Relaxed structures: HfZrS3

A uniaxial stress strained HfZrS3 along [100]. Positive strain is tensile. Indices refer to the conventional cell of the ordered crystal (C2/m). The atoms and the rest of the lattice relaxed, so that the only stress is the imposed one.

HfZrS3 (C2/m), relaxed in r2SCAN (VASP):
{"group": "C2/m", "cell": {"a": 6.258, "b": 10.811, "c": 6.314, "beta": 109.7}, "sites": [["Hf", "4g", 0, 0.3267, 0], ["S", "4i", 0.2491, 0.5, 0.2463], ["S", "8j", 0.2463, 0.3284, 0.7427], ["Zr", "2a", 0, 0, 0], ["Zr", "2d", 0, 0.5, 0.5]]}

HfZrS3 (C2/m), relaxed in PBEsol (VASP):
{"group": "C2/m", "cell": {"a": 6.157, "b": 10.679, "c": 6.246, "beta": 109.68}, "sites": [["Hf", "4g", 0, 0.3296, 0], ["S", "4i", 0.2435, 0, 0.7467], ["S", "8j", 0.2475, 0.3269, 0.7386], ["Zr", "2a", 0, 0, 0], ["Zr", "2d", 0, 0.5, 0.5]]}

HfZrS3 (C2/m), +0.8% uniaxial strain along [100], relaxed in r2SCAN (VASP):
{"group": "C2/m", "cell": {"a": 6.307, "b": 10.794, "c": 6.3, "beta": 109.7}, "sites": [["Hf", "4g", 0, 0.3263, 0], ["S", "4i", 0.2483, 0.5, 0.2457], ["S", "8j", 0.2459, 0.3284, 0.7428], ["Zr", "2a", 0, 0, 0], ["Zr", "2d", 0, 0.5, 0.5]]}

HfZrS3 (C2/m), +0.8% uniaxial strain along [100], relaxed in PBEsol (VASP):
{"group": "C2/m", "cell": {"a": 6.206, "b": 10.663, "c": 6.229, "beta": 109.68}, "sites": [["Hf", "4g", 0, 0.3293, 0], ["S", "4i", 0.2443, 0, 0.7472], ["S", "8j", 0.2472, 0.327, 0.7388], ["Zr", "2a", 0, 0, 0], ["Zr", "2d", 0, 0.5, 0.5]]}

HfZrS3 (C2/m), +1.6% uniaxial strain along [100], relaxed in r2SCAN (VASP):
{"group": "C2/m", "cell": {"a": 6.357, "b": 10.776, "c": 6.285, "beta": 109.7}, "sites": [["Hf", "4g", 0, 0.3259, 0], ["S", "4i", 0.2474, 0.5, 0.2451], ["S", "8j", 0.2454, 0.3285, 0.743], ["Zr", "2a", 0, 0, 0], ["Zr", "2d", 0, 0.5, 0.5]]}

HfZrS3 (C2/m), +1.6% uniaxial strain along [100], relaxed in PBEsol (VASP):
{"group": "C2/m", "cell": {"a": 6.255, "b": 10.646, "c": 6.212, "beta": 109.67}, "sites": [["Hf", "4g", 0, 0.3291, 0], ["S", "4i", 0.2451, 0, 0.7477], ["S", "8j", 0.2468, 0.3271, 0.739], ["Zr", "2a", 0, 0, 0], ["Zr", "2d", 0, 0.5, 0.5]]}

HfZrS3 (C2/m), +2.4% uniaxial strain along [100], relaxed in r2SCAN (VASP):
{"group": "C2/m", "cell": {"a": 6.408, "b": 10.758, "c": 6.27, "beta": 109.71}, "sites": [["Hf", "4g", 0, 0.3255, 0], ["S", "4i", 0.2465, 0.5, 0.2444], ["S", "8j", 0.245, 0.3286, 0.7432], ["Zr", "2a", 0, 0, 0], ["Zr", "2d", 0, 0.5, 0.5]]}

HfZrS3 (C2/m), +2.4% uniaxial strain along [100], relaxed in PBEsol (VASP):
{"group": "C2/m", "cell": {"a": 6.305, "b": 10.63, "c": 6.196, "beta": 109.67}, "sites": [["Hf", "4g", 0, 0.3288, 0], ["S", "4i", 0.2459, 0, 0.7482], ["S", "8j", 0.2465, 0.3272, 0.7392], ["Zr", "2a", 0, 0, 0], ["Zr", "2d", 0, 0.5, 0.5]]}

HfZrS3 (C2/m), +2.4% uniaxial strain along [100], other dimensions held, relaxed in r2SCAN (VASP):
{"group": "C2/m", "cell": {"a": 6.407, "b": 10.812, "c": 6.333, "beta": 110.14}, "sites": [["Hf", "4g", 0, 0.3255, 0], ["S", "4i", 0.2463, 0.5, 0.2438], ["S", "8j", 0.2439, 0.3288, 0.745], ["Zr", "2a", 0, 0, 0], ["Zr", "2d", 0, 0.5, 0.5]]}

HfZrS3 (C2/m), +2.4% uniaxial strain along [100], other dimensions held, relaxed in PBEsol (VASP):
{"group": "C2/m", "cell": {"a": 6.305, "b": 10.679, "c": 6.263, "beta": 110.11}, "sites": [["Hf", "4g", 0, 0.3287, 0], ["S", "4i", 0.2463, 0, 0.7491], ["S", "8j", 0.2452, 0.3275, 0.7411], ["Zr", "2a", 0, 0, 0], ["Zr", "2d", 0, 0.5, 0.5]]}
